Relaxed surfaces of CrVO3 (R32)

Miller indices refer to the conventional cell with roughly a = 5.0 Å, c = 13.8 Å. A slab's termination, or an adsorbate's site, needn't be the most stable one. Unless it was free, the lattice is the bulk crystal's, which may come from another functional.

A (01-12) slab with OH added as an adsorbate (8 Cr, 1 H, 25 O and 8 V atoms, net moment 1 μB), relaxed in r2SCAN+U with the first 12 atoms held:
42
Lattice="4.9899 0 0 0 10.8745 0 0 0 20.4773" pbc="T T F"
O 0.813 0.606 6.108
O 1.704 3.358 6.093
O 0.813 6.044 6.109
O 1.704 8.796 6.092
V 2.357 1.563 6.488
V 2.358 7.001 6.488
Cr 0.098 4.276 6.57
Cr 0.098 9.712 6.57
O 3.478 0.002 7.077
O 4.047 2.698 7.069
O 3.478 5.44 7.078
O 4.047 8.135 7.071
V 2.513 3.891 7.8
V 2.509 9.328 7.801
Cr 0.002 1.171 7.865
Cr 4.989 6.604 7.855
O 1.708 2.026 8.31
O 0.712 4.764 8.312
O 1.694 7.471 8.319
O 0.706 10.197 8.313
O 4.251 1.146 9.698
O 3.207 3.806 9.661
O 4.183 6.549 9.659
O 3.186 9.268 9.67
Cr 2.511 1.957 10.104
Cr 2.487 7.413 10.125
V 0.017 4.677 10.168
V 4.986 10.146 10.159
O 0.965 3.121 10.837
O 1.535 0.43 10.868
O 1.552 5.87 10.906
O 0.96 8.579 10.899
Cr 2.592 4.286 11.4
Cr 2.557 9.736 11.417
V 4.839 7.01 11.494
V 4.97 1.558 11.7
O 4.154 10.699 11.85
O 3.31 2.464 11.867
O 4.189 5.209 11.874
O 3.297 7.975 11.871
H 1.879 1.946 12.989
O 0.919 1.797 13.16

A (01-12) slab with O added as an adsorbate (8 Cr, 25 O and 8 V atoms, net moment 2 μB), relaxed in r2SCAN+U with the first 12 atoms held:
41
Lattice="4.9899 0 0 0 10.8745 0 0 0 20.4773" pbc="T T F"
O 0.813 0.606 6.108
O 1.704 3.358 6.093
O 0.813 6.044 6.109
O 1.704 8.796 6.092
V 2.357 1.563 6.488
V 2.358 7.001 6.488
Cr 0.098 4.276 6.57
Cr 0.098 9.712 6.57
O 3.478 0.002 7.077
O 4.047 2.698 7.069
O 3.478 5.44 7.078
O 4.047 8.135 7.071
V 2.51 3.895 7.8
V 2.51 9.327 7.801
Cr 0.001 1.168 7.858
Cr 4.984 6.605 7.856
O 1.699 2.034 8.324
O 0.716 4.758 8.312
O 1.698 7.473 8.317
O 0.706 10.196 8.322
O 4.194 6.546 9.624
O 4.195 1.119 9.666
O 3.188 3.85 9.675
O 3.197 9.263 9.67
Cr 2.496 1.996 10.13
Cr 2.525 7.397 10.098
V 4.978 4.77 10.152
V 0.022 10.109 10.183
O 1.559 0.439 10.914
O 0.977 3.177 10.906
O 1.518 5.924 10.93
O 0.981 8.534 10.915
Cr 2.565 4.331 11.419
Cr 2.587 9.74 11.417
V 4.852 1.602 11.495
O 3.418 7.937 11.817
O 3.311 2.569 11.868
O 4.195 5.302 11.875
V 4.955 7.034 11.859
O 4.189 10.668 11.868
O 0.553 7.232 13.303

A (01-12) slab with O2H added as an adsorbate (8 Cr, 1 H, 26 O and 8 V atoms, net moment 1 μB), relaxed in r2SCAN+U with the first 12 atoms held:
43
Lattice="4.9899 0 0 0 10.8745 0 0 0 20.4773" pbc="T T F"
O 0.813 0.606 6.108
O 1.704 3.358 6.093
O 0.813 6.044 6.109
O 1.704 8.796 6.092
V 2.357 1.563 6.488
V 2.358 7.001 6.488
Cr 0.098 4.276 6.57
Cr 0.098 9.712 6.57
O 3.478 0.002 7.077
O 4.047 2.698 7.069
O 3.478 5.44 7.078
O 4.047 8.135 7.071
V 2.511 3.884 7.814
V 2.514 9.338 7.8
Cr 4.988 1.167 7.865
Cr 0 6.607 7.851
O 1.695 2.028 8.325
O 0.705 4.752 8.296
O 1.698 7.485 8.31
O 0.71 10.196 8.323
O 4.186 1.11 9.678
O 3.152 3.82 9.689
O 4.23 6.564 9.67
O 3.219 9.261 9.667
V 4.952 4.666 10.101
Cr 2.52 7.409 10.071
Cr 2.48 1.993 10.151
V 0.044 10.115 10.196
O 1.515 5.867 10.697
O 1.566 0.426 10.93
O 0.928 3.138 10.905
O 1.041 8.559 10.933
Cr 2.612 9.741 11.413
V 4.803 1.594 11.521
Cr 2.458 4.357 11.485
V 4.94 6.943 11.61
O 3.484 7.907 11.823
O 3.263 2.546 11.9
O 4.17 5.189 11.851
O 4.21 10.65 11.893
H 0.43 4.807 13.005
O 1.06 6.576 13.077
O 1.342 5.15 13.209

A (01-12) slab with O2H added as an adsorbate (8 Cr, 1 H, 26 O and 8 V atoms, net moment 1 μB), relaxed in r2SCAN+U with the first 12 atoms held:
43
Lattice="4.9899 0 0 0 10.8745 0 0 0 20.4773" pbc="T T F"
O 0.813 0.606 6.108
O 1.704 3.358 6.093
O 0.813 6.044 6.109
O 1.704 8.796 6.092
V 2.357 1.563 6.488
V 2.358 7.001 6.488
Cr 0.098 4.276 6.57
Cr 0.098 9.712 6.57
O 3.478 0.002 7.077
O 4.047 2.698 7.069
O 3.478 5.44 7.078
O 4.047 8.135 7.071
V 2.511 3.884 7.816
V 2.514 9.338 7.799
Cr 4.989 1.168 7.865
Cr 0.001 6.607 7.851
O 1.696 2.031 8.327
O 0.705 4.752 8.299
O 1.699 7.485 8.311
O 0.71 10.198 8.323
O 4.188 1.117 9.679
O 3.155 3.829 9.693
O 4.231 6.569 9.671
O 3.222 9.266 9.666
V 4.958 4.677 10.108
Cr 2.521 7.416 10.071
Cr 2.482 2.002 10.154
V 0.044 10.121 10.196
O 1.522 5.877 10.706
O 1.567 0.433 10.932
O 0.933 3.147 10.908
O 1.043 8.567 10.929
Cr 2.614 9.748 11.411
V 4.808 1.598 11.523
Cr 2.469 4.366 11.487
V 4.943 6.951 11.613
O 3.485 7.915 11.822
O 3.264 2.553 11.902
O 4.18 5.199 11.862
O 4.212 10.656 11.895
H 0.461 4.837 13.098
O 1.068 6.621 13.08
O 1.372 5.201 13.239

A (01-12) slab with O2H added as an adsorbate (8 Cr, 1 H, 26 O and 8 V atoms, net moment 1 μB), relaxed in r2SCAN+U with the first 12 atoms held:
43
Lattice="4.9899 0 0 0 10.8745 0 0 0 20.4773" pbc="T T F"
O 0.813 0.606 6.108
O 1.704 3.358 6.093
O 0.813 6.044 6.109
O 1.704 8.796 6.092
V 2.357 1.563 6.488
V 2.358 7.001 6.488
Cr 0.098 4.276 6.57
Cr 0.098 9.712 6.57
O 3.478 0.002 7.077
O 4.047 2.698 7.069
O 3.478 5.44 7.078
O 4.047 8.135 7.071
Cr 4.989 1.173 7.85
V 2.51 3.893 7.804
V 2.513 9.325 7.809
Cr 0 6.604 7.862
O 1.702 2.039 8.309
O 0.705 4.759 8.322
O 1.698 7.469 8.327
O 0.712 10.191 8.302
O 4.21 1.121 9.64
O 3.198 3.82 9.678
O 4.191 6.553 9.675
O 3.173 9.267 9.69
Cr 2.527 1.961 10.089
Cr 2.487 7.425 10.147
V 4.985 10.146 10.119
V 0.016 4.676 10.188
O 1.543 0.438 10.801
O 0.963 3.077 10.875
O 1.552 5.863 10.931
O 0.958 8.597 10.915
Cr 2.586 4.274 11.432
V 4.834 7.026 11.515
Cr 2.534 9.775 11.456
V 4.963 1.52 11.66
O 4.179 10.72 11.831
O 3.364 2.471 11.871
O 4.185 5.205 11.877
O 3.294 7.99 11.885
H 2.562 1.231 13.193
O 0.725 1.583 13.301
O 1.828 0.647 13.481

A (01-12) slab with O2H added as an adsorbate (8 Cr, 1 H, 26 O and 8 V atoms, net moment 1 μB), relaxed in r2SCAN+U with the first 12 atoms held:
43
Lattice="4.9899 0 0 0 10.8745 0 0 0 20.4773" pbc="T T F"
O 0.813 0.606 6.108
O 1.704 3.358 6.093
O 0.813 6.044 6.109
O 1.704 8.796 6.092
V 2.357 1.563 6.488
V 2.358 7.001 6.488
Cr 0.098 4.276 6.57
Cr 0.098 9.712 6.57
O 3.478 0.002 7.077
O 4.047 2.698 7.069
O 3.478 5.44 7.078
O 4.047 8.135 7.071
V 2.513 3.891 7.798
V 2.509 9.329 7.799
Cr 0 1.171 7.87
Cr 0 6.604 7.856
O 1.706 2.03 8.306
O 0.71 4.76 8.316
O 1.696 7.471 8.319
O 0.707 10.195 8.311
O 4.244 1.137 9.713
O 3.209 3.811 9.664
O 4.191 6.546 9.66
O 3.193 9.267 9.665
Cr 2.516 1.96 10.095
Cr 2.493 7.416 10.124
V 0.019 4.667 10.174
V 0.001 10.146 10.153
O 1.535 0.429 10.819
O 0.975 3.101 10.855
O 1.552 5.873 10.904
O 0.976 8.581 10.897
Cr 2.587 4.296 11.4
Cr 2.577 9.749 11.41
V 4.849 7.017 11.491
V 4.989 1.556 11.743
O 3.268 2.471 11.865
O 4.193 5.206 11.866
O 3.307 7.982 11.865
O 4.209 10.673 11.88
H 2.157 1.904 12.862
O 1.372 1.356 13.245
O 0.258 2.245 13.413

A (01-12) slab with O2H added as an adsorbate (8 Cr, 1 H, 26 O and 8 V atoms, net moment 1 μB), relaxed in r2SCAN+U with the first 12 atoms held:
43
Lattice="4.9899 0 0 0 10.8745 0 0 0 20.4773" pbc="T T F"
O 0.813 0.606 6.108
O 1.704 3.358 6.093
O 0.813 6.044 6.109
O 1.704 8.796 6.092
V 2.357 1.563 6.488
V 2.358 7.001 6.488
Cr 0.098 4.276 6.57
Cr 0.098 9.712 6.57
O 3.478 0.002 7.077
O 4.047 2.698 7.069
O 3.478 5.44 7.078
O 4.047 8.135 7.071
V 2.515 3.901 7.8
V 2.511 9.321 7.815
Cr 0 1.17 7.85
Cr 4.988 6.604 7.866
O 1.698 2.047 8.309
O 0.71 4.759 8.323
O 1.695 7.465 8.324
O 0.706 10.189 8.296
O 4.23 1.126 9.671
O 3.22 3.822 9.666
O 4.186 6.548 9.678
O 3.151 9.257 9.69
Cr 2.519 1.971 10.07
V 4.952 10.102 10.099
V 0.044 4.677 10.196
Cr 2.48 7.43 10.151
O 1.515 0.429 10.695
O 1.04 3.12 10.93
O 1.565 5.862 10.93
O 0.927 8.576 10.905
Cr 2.611 4.302 11.412
V 4.802 7.029 11.522
Cr 2.455 9.792 11.487
V 4.94 1.504 11.61
O 3.484 2.468 11.822
O 4.21 5.211 11.893
O 3.263 7.984 11.9
O 4.171 10.623 11.854
H 0.407 10.254 12.966
O 1.064 1.136 13.073
O 1.325 10.578 13.201

A (01-12) slab with OH added as an adsorbate (8 Cr, 1 H, 25 O and 8 V atoms, net moment 1 μB), relaxed in r2SCAN+U with the first 12 atoms held:
42
Lattice="4.9899 0 0 0 10.8745 0 0 0 20.4773" pbc="T T F"
O 0.813 0.606 6.108
O 1.704 3.358 6.093
O 0.813 6.044 6.109
O 1.704 8.796 6.092
V 2.357 1.563 6.488
V 2.358 7.001 6.488
Cr 0.098 4.276 6.57
Cr 0.098 9.712 6.57
O 3.478 0.002 7.077
O 4.047 2.698 7.069
O 3.478 5.44 7.078
O 4.047 8.135 7.071
V 2.518 3.886 7.819
V 2.511 9.331 7.802
Cr 0.004 1.169 7.855
Cr 4.987 6.604 7.85
O 1.703 2.038 8.314
O 0.696 4.754 8.338
O 1.69 7.474 8.311
O 0.711 10.201 8.313
O 3.287 3.815 9.628
O 4.181 6.557 9.64
O 4.189 1.105 9.659
O 3.201 9.25 9.661
Cr 2.507 2 10.124
Cr 2.481 7.403 10.11
V 4.935 4.677 10.189
V 0.013 10.135 10.172
O 0.938 3.148 10.813
O 1.484 5.847 10.815
O 1.557 0.453 10.898
O 0.981 8.576 10.891
Cr 2.592 9.743 11.407
V 4.84 1.586 11.492
V 4.87 7.037 11.473
Cr 2.457 4.287 11.622
O 4.193 5.188 11.745
O 3.291 2.507 11.863
O 3.305 7.953 11.851
O 4.202 10.649 11.876
O 1.767 4.579 13.31
H 2.415 4.419 14.004

A (01-12) slab with OH added as an adsorbate (8 Cr, 1 H, 25 O and 8 V atoms, net moment 1 μB), relaxed in r2SCAN+U with the first 12 atoms held:
42
Lattice="4.9899 0 0 0 10.8745 0 0 0 20.4773" pbc="T T F"
O 0.813 0.606 6.108
O 1.704 3.358 6.093
O 0.813 6.044 6.109
O 1.704 8.796 6.092
V 2.357 1.563 6.488
V 2.358 7.001 6.488
Cr 0.098 4.276 6.57
Cr 0.098 9.712 6.57
O 3.478 0.002 7.077
O 4.047 2.698 7.069
O 3.478 5.44 7.078
O 4.047 8.135 7.071
V 2.518 3.886 7.819
V 2.511 9.331 7.802
Cr 0.003 1.169 7.855
Cr 4.987 6.605 7.85
O 1.702 2.039 8.313
O 0.695 4.754 8.339
O 1.69 7.474 8.312
O 0.711 10.201 8.313
O 3.288 3.816 9.623
O 4.182 6.559 9.642
O 4.188 1.106 9.658
O 3.201 9.25 9.661
Cr 2.506 2.001 10.123
Cr 2.479 7.404 10.111
V 4.935 4.676 10.187
V 0.013 10.137 10.171
O 0.936 3.15 10.808
O 1.485 5.849 10.819
O 1.556 0.455 10.897
O 0.981 8.578 10.891
Cr 2.593 9.745 11.407
V 4.841 1.588 11.492
V 4.867 7.041 11.473
Cr 2.457 4.29 11.622
O 4.193 5.193 11.744
O 3.291 2.508 11.862
O 3.302 7.956 11.852
O 4.203 10.652 11.876
O 1.762 4.561 13.31
H 2.399 4.338 13.996

A (01-12) slab with OH added as an adsorbate (8 Cr, 1 H, 25 O and 8 V atoms, net moment 1 μB), relaxed in r2SCAN+U with the first 12 atoms held:
42
Lattice="4.9899 0 0 0 10.8745 0 0 0 20.4773" pbc="T T F"
O 0.813 0.606 6.108
O 1.704 3.358 6.093
O 0.813 6.044 6.109
O 1.704 8.796 6.092
V 2.357 1.563 6.488
V 2.358 7.001 6.488
Cr 0.098 4.276 6.57
Cr 0.098 9.712 6.57
O 3.478 0.002 7.077
O 4.047 2.698 7.069
O 3.478 5.44 7.078
O 4.047 8.135 7.071
Cr 4.985 1.173 7.841
V 2.52 3.907 7.823
V 2.509 9.321 7.801
Cr 0.001 6.598 7.858
O 1.682 2.028 8.32
O 0.705 4.761 8.31
O 1.696 7.474 8.316
O 0.707 10.203 8.32
O 4.187 1.128 9.672
O 3.172 3.798 9.665
O 4.192 6.546 9.654
O 3.208 9.263 9.655
Cr 2.451 2.026 10.102
Cr 2.502 7.39 10.119
V 4.969 4.658 10.168
V 0.035 10.064 10.169
O 0.948 3.071 10.878
O 1.521 5.882 10.874
O 0.995 8.568 10.904
O 1.521 0.469 10.953
V 4.804 1.55 11.414
Cr 2.586 9.719 11.404
V 4.868 6.961 11.514
Cr 2.482 4.352 11.623
O 4.184 5.201 11.84
O 3.323 7.982 11.849
O 4.212 10.651 11.84
O 3.434 2.458 11.875
O 1.853 4.514 13.349
H 2.575 4.678 13.964

A (01-12) slab with O added as an adsorbate (8 Cr, 25 O and 8 V atoms), relaxed in r2SCAN+U with the first 12 atoms held:
41
Lattice="4.9899 0 0 0 10.8745 0 0 0 20.4773" pbc="T T F"
O 0.813 0.606 6.108
O 1.704 3.358 6.093
O 0.813 6.044 6.109
O 1.704 8.796 6.092
V 2.357 1.563 6.488
V 2.358 7.001 6.488
Cr 0.098 4.276 6.57
Cr 0.098 9.712 6.57
O 3.478 0.002 7.077
O 4.047 2.698 7.069
O 3.478 5.44 7.078
O 4.047 8.135 7.071
V 2.511 3.892 7.806
V 2.534 9.319 7.819
Cr 0.006 1.165 7.854
Cr 4.985 6.606 7.862
O 1.699 2.029 8.32
O 0.704 4.764 8.32
O 1.697 7.48 8.31
O 0.723 10.195 8.321
O 3.326 9.263 9.523
O 4.206 1.108 9.657
O 3.197 3.808 9.665
O 4.147 6.552 9.655
Cr 2.494 1.95 10.129
Cr 2.469 7.507 10.131
V 0.004 4.711 10.178
V 4.931 10.077 10.171
O 0.868 8.561 10.754
O 1.533 0.373 10.897
O 0.982 3.144 10.896
O 1.535 5.927 10.907
Cr 2.577 4.323 11.398
V 4.874 1.599 11.485
V 4.797 7.054 11.473
O 3.261 8.065 11.835
O 4.193 10.644 11.803
O 3.31 2.529 11.852
O 4.177 5.245 11.875
Cr 2.497 9.859 11.992
O 1.808 9.953 13.408

A (01-12) slab with O added as an adsorbate (8 Cr, 25 O and 8 V atoms, net moment 2 μB), relaxed in r2SCAN+U with the first 12 atoms held:
41
Lattice="4.9899 0 0 0 10.8745 0 0 0 20.4773" pbc="T T F"
O 0.813 0.606 6.108
O 1.704 3.358 6.093
O 0.813 6.044 6.109
O 1.704 8.796 6.092
V 2.357 1.563 6.488
V 2.358 7.001 6.488
Cr 0.098 4.276 6.57
Cr 0.098 9.712 6.57
O 3.478 0.002 7.077
O 4.047 2.698 7.069
O 3.478 5.44 7.078
O 4.047 8.135 7.071
V 2.507 3.892 7.803
V 2.517 9.328 7.796
Cr 4.988 1.16 7.855
Cr 0.003 6.612 7.858
O 1.689 2.032 8.327
O 0.698 4.758 8.327
O 1.698 7.475 8.327
O 0.732 10.204 8.298
O 3.269 9.261 9.578
O 4.161 1.145 9.659
O 3.168 3.817 9.684
O 4.196 6.58 9.671
Cr 2.445 1.966 10.145
Cr 2.507 7.511 10.132
V 4.891 10.128 10.107
V 4.98 4.712 10.182
O 1.48 0.368 10.926
O 0.931 3.133 10.93
O 1.537 5.929 10.921
O 1.025 8.622 10.93
Cr 2.556 4.33 11.418
V 4.782 1.568 11.509
V 4.876 7.054 11.494
O 3.264 2.541 11.882
O 4.158 5.271 11.877
O 3.317 8.078 11.854
Cr 2.409 9.761 11.855
O 4.019 10.64 11.866
O 1.837 9.881 13.29

A (01-12) slab with O added as an adsorbate (8 Cr, 25 O and 8 V atoms, net moment 2 μB), relaxed in r2SCAN+U with the first 12 atoms held:
41
Lattice="4.9899 0 0 0 10.8745 0 0 0 20.4773" pbc="T T F"
O 0.813 0.606 6.108
O 1.704 3.358 6.093
O 0.813 6.044 6.109
O 1.704 8.796 6.092
V 2.357 1.563 6.488
V 2.358 7.001 6.488
Cr 0.098 4.276 6.57
Cr 0.098 9.712 6.57
O 3.478 0.002 7.077
O 4.047 2.698 7.069
O 3.478 5.44 7.078
O 4.047 8.135 7.071
Cr 4.988 1.165 7.846
V 2.51 3.893 7.799
V 2.521 9.334 7.82
Cr 0.002 6.611 7.855
O 1.694 2.03 8.322
O 0.704 4.757 8.323
O 1.694 7.47 8.324
O 0.705 10.203 8.314
O 3.201 9.257 9.624
O 4.187 1.117 9.652
O 3.191 3.811 9.671
O 4.199 6.567 9.669
Cr 2.487 1.958 10.124
Cr 2.511 7.494 10.121
V 4.965 10.096 10.137
V 0.009 4.698 10.176
O 1.555 0.38 10.924
O 0.966 3.123 10.916
O 1.549 5.907 10.92
O 1.002 8.608 10.917
Cr 2.579 4.312 11.409
V 4.837 1.559 11.48
V 4.873 7.025 11.492
Cr 2.459 9.757 11.789
O 4.085 10.624 11.821
O 3.312 2.524 11.859
O 4.179 5.245 11.879
O 3.328 8.05 11.851
O 1.882 9.87 13.225

A (01-12) slab (8 Cr, 24 O and 8 V atoms), relaxed in r2SCAN+U with the first 12 atoms held:
40
Lattice="4.9899 0 0 0 10.8745 0 0 0 20.4773" pbc="T T F"
O 0.813 0.606 6.108
O 1.704 3.358 6.093
O 0.813 6.044 6.109
O 1.704 8.796 6.092
V 2.357 1.563 6.488
V 2.358 7.001 6.488
Cr 0.098 4.276 6.57
Cr 0.098 9.712 6.57
O 3.478 0.002 7.077
O 4.047 2.698 7.069
O 3.478 5.44 7.078
O 4.047 8.135 7.071
V 2.511 3.892 7.802
V 2.511 9.33 7.802
Cr 0.001 1.168 7.853
Cr 0.001 6.605 7.854
O 1.696 2.034 8.319
O 0.709 4.762 8.316
O 1.696 7.472 8.319
O 0.709 10.199 8.316
O 4.191 1.116 9.658
O 3.204 3.825 9.661
O 4.191 6.553 9.659
O 3.203 9.264 9.661
Cr 2.496 1.983 10.124
Cr 2.495 7.42 10.124
V 0.016 4.696 10.175
V 0.015 10.133 10.176
O 1.552 0.454 10.908
O 0.983 3.148 10.899
O 1.552 5.89 10.908
O 0.983 8.585 10.899
Cr 2.593 4.313 11.407
Cr 2.592 9.75 11.407
V 4.853 1.588 11.489
V 4.852 7.024 11.49
O 3.309 2.544 11.868
O 4.199 5.23 11.885
O 3.308 7.982 11.868
O 4.198 10.667 11.883

A (01-12) slab with O2H added as an adsorbate (8 Cr, 1 H, 26 O and 8 V atoms, net moment 1 μB), relaxed in r2SCAN+U with the first 12 atoms held:
43
Lattice="4.9899 0 0 0 10.8745 0 0 0 20.4773" pbc="T T F"
O 0.813 0.606 6.108
O 1.704 3.358 6.093
O 0.813 6.044 6.109
O 1.704 8.796 6.092
V 2.357 1.563 6.488
V 2.358 7.001 6.488
Cr 0.098 4.276 6.57
Cr 0.098 9.712 6.57
O 3.478 0.002 7.077
O 4.047 2.698 7.069
O 3.478 5.44 7.078
O 4.047 8.135 7.071
V 2.514 3.882 7.82
Cr 0 6.605 7.848
V 2.514 9.342 7.797
Cr 4.988 1.167 7.868
O 1.694 2.025 8.321
O 0.705 4.763 8.298
O 1.693 7.483 8.314
O 0.709 10.194 8.324
O 4.187 1.104 9.681
O 3.157 3.81 9.667
O 4.203 6.567 9.663
O 3.211 9.255 9.668
V 4.96 4.608 10.102
Cr 2.493 7.416 10.075
Cr 2.483 2.001 10.15
V 0.039 10.121 10.199
O 1.496 5.89 10.753
O 1.562 0.423 10.931
O 0.929 3.113 10.88
O 1.02 8.539 10.924
Cr 2.605 9.752 11.407
V 4.797 1.606 11.53
Cr 2.432 4.365 11.544
V 4.873 6.89 11.512
O 4.165 5.204 11.776
O 3.505 7.933 11.848
O 3.261 2.546 11.898
O 4.203 10.646 11.896
O 1.654 4.911 13.229
O 1.061 6.272 13.251
H 0.435 6.11 13.973

A (01-12) slab with O2H added as an adsorbate (8 Cr, 1 H, 26 O and 8 V atoms, net moment 1 μB), relaxed in r2SCAN+U with the first 12 atoms held:
43
Lattice="4.9899 0 0 0 10.8745 0 0 0 20.4773" pbc="T T F"
O 0.813 0.606 6.108
O 1.704 3.358 6.093
O 0.813 6.044 6.109
O 1.704 8.796 6.092
V 2.357 1.563 6.488
V 2.358 7.001 6.488
Cr 0.098 4.276 6.57
Cr 0.098 9.712 6.57
O 3.478 0.002 7.077
O 4.047 2.698 7.069
O 3.478 5.44 7.078
O 4.047 8.135 7.071
V 2.512 3.882 7.813
V 2.517 9.335 7.804
Cr 0.001 1.168 7.863
Cr 0.003 6.608 7.854
O 1.701 2.034 8.318
O 0.681 4.74 8.324
O 1.701 7.482 8.307
O 0.715 10.203 8.315
O 3.271 3.796 9.624
O 4.184 1.108 9.673
O 4.244 6.585 9.671
O 3.232 9.245 9.668
Cr 2.494 1.995 10.141
Cr 2.511 7.413 10.088
V 4.919 4.662 10.162
V 0.045 10.136 10.187
O 1.516 5.796 10.634
O 0.922 3.141 10.833
O 1.57 0.447 10.917
O 1.03 8.608 10.904
Cr 2.624 9.737 11.414
V 4.808 1.592 11.516
V 0.016 6.975 11.537
Cr 2.424 4.336 11.569
O 4.173 5.145 11.707
O 3.258 2.53 11.89
O 3.334 7.873 11.865
O 4.222 10.656 11.9
H 2.207 6.949 12.817
O 1.346 6.494 13.05
O 1.714 5.082 13.186

A (01-12) slab with O2H added as an adsorbate (8 Cr, 1 H, 26 O and 8 V atoms, net moment 1 μB), relaxed in r2SCAN+U with the first 12 atoms held:
43
Lattice="4.9899 0 0 0 10.8745 0 0 0 20.4773" pbc="T T F"
O 0.813 0.606 6.108
O 1.704 3.358 6.093
O 0.813 6.044 6.109
O 1.704 8.796 6.092
V 2.357 1.563 6.488
V 2.358 7.001 6.488
Cr 0.098 4.276 6.57
Cr 0.098 9.712 6.57
O 3.478 0.002 7.077
O 4.047 2.698 7.069
O 3.478 5.44 7.078
O 4.047 8.135 7.071
V 2.514 3.881 7.821
Cr 0 6.604 7.849
V 2.516 9.343 7.796
Cr 4.989 1.168 7.867
O 1.694 2.023 8.321
O 0.702 4.762 8.296
O 1.694 7.487 8.31
O 0.71 10.192 8.324
O 4.191 1.102 9.684
O 3.162 3.802 9.663
O 4.216 6.576 9.673
O 3.213 9.249 9.678
V 4.96 4.609 10.108
Cr 2.496 7.412 10.062
Cr 2.483 2.003 10.153
V 0.035 10.126 10.197
O 1.502 5.878 10.702
O 1.565 0.418 10.929
O 0.932 3.113 10.888
O 1.019 8.54 10.937
Cr 2.6 9.754 11.41
V 4.798 1.607 11.535
Cr 2.442 4.373 11.543
V 4.896 6.902 11.528
O 4.18 5.209 11.787
O 3.262 2.545 11.896
O 3.454 7.874 11.881
O 4.202 10.639 11.895
H 2.048 6.894 12.994
O 1.206 6.413 13.127
O 1.66 5.025 13.198

A (01-12) slab (8 Cr, 24 O and 8 V atoms, net moment 2 μB), relaxed in r2SCAN+U with the first 12 atoms held:
40
Lattice="4.9899 0 0 0 10.8745 0 0 0 20.4773" pbc="T T F"
O 0.813 0.606 6.108
O 1.704 3.358 6.093
O 0.813 6.044 6.109
O 1.704 8.796 6.092
V 2.357 1.563 6.488
V 2.358 7.001 6.488
Cr 0.098 4.276 6.57
Cr 0.098 9.712 6.57
O 3.478 0.002 7.077
O 4.047 2.698 7.069
O 3.478 5.44 7.078
O 4.047 8.135 7.071
V 2.529 3.884 7.817
V 2.509 9.332 7.801
Cr 0 1.171 7.854
Cr 4.986 6.601 7.854
O 1.697 2.042 8.316
O 0.713 4.764 8.343
O 1.686 7.476 8.315
O 0.708 10.204 8.313
O 3.354 3.784 9.528
O 4.158 6.548 9.645
O 4.173 1.113 9.654
O 3.194 9.254 9.661
Cr 2.497 2.026 10.13
Cr 2.459 7.411 10.123
V 4.905 4.677 10.196
V 4.989 10.152 10.165
O 0.925 3.165 10.845
O 1.541 0.476 10.895
O 1.459 5.893 10.888
O 0.962 8.599 10.883
Cr 2.575 9.762 11.397
V 4.816 1.594 11.485
V 4.837 7.066 11.458
Cr 2.428 4.324 11.688
O 4.195 5.222 11.797
O 3.279 2.519 11.885
O 3.267 7.976 11.868
O 4.186 10.661 11.879
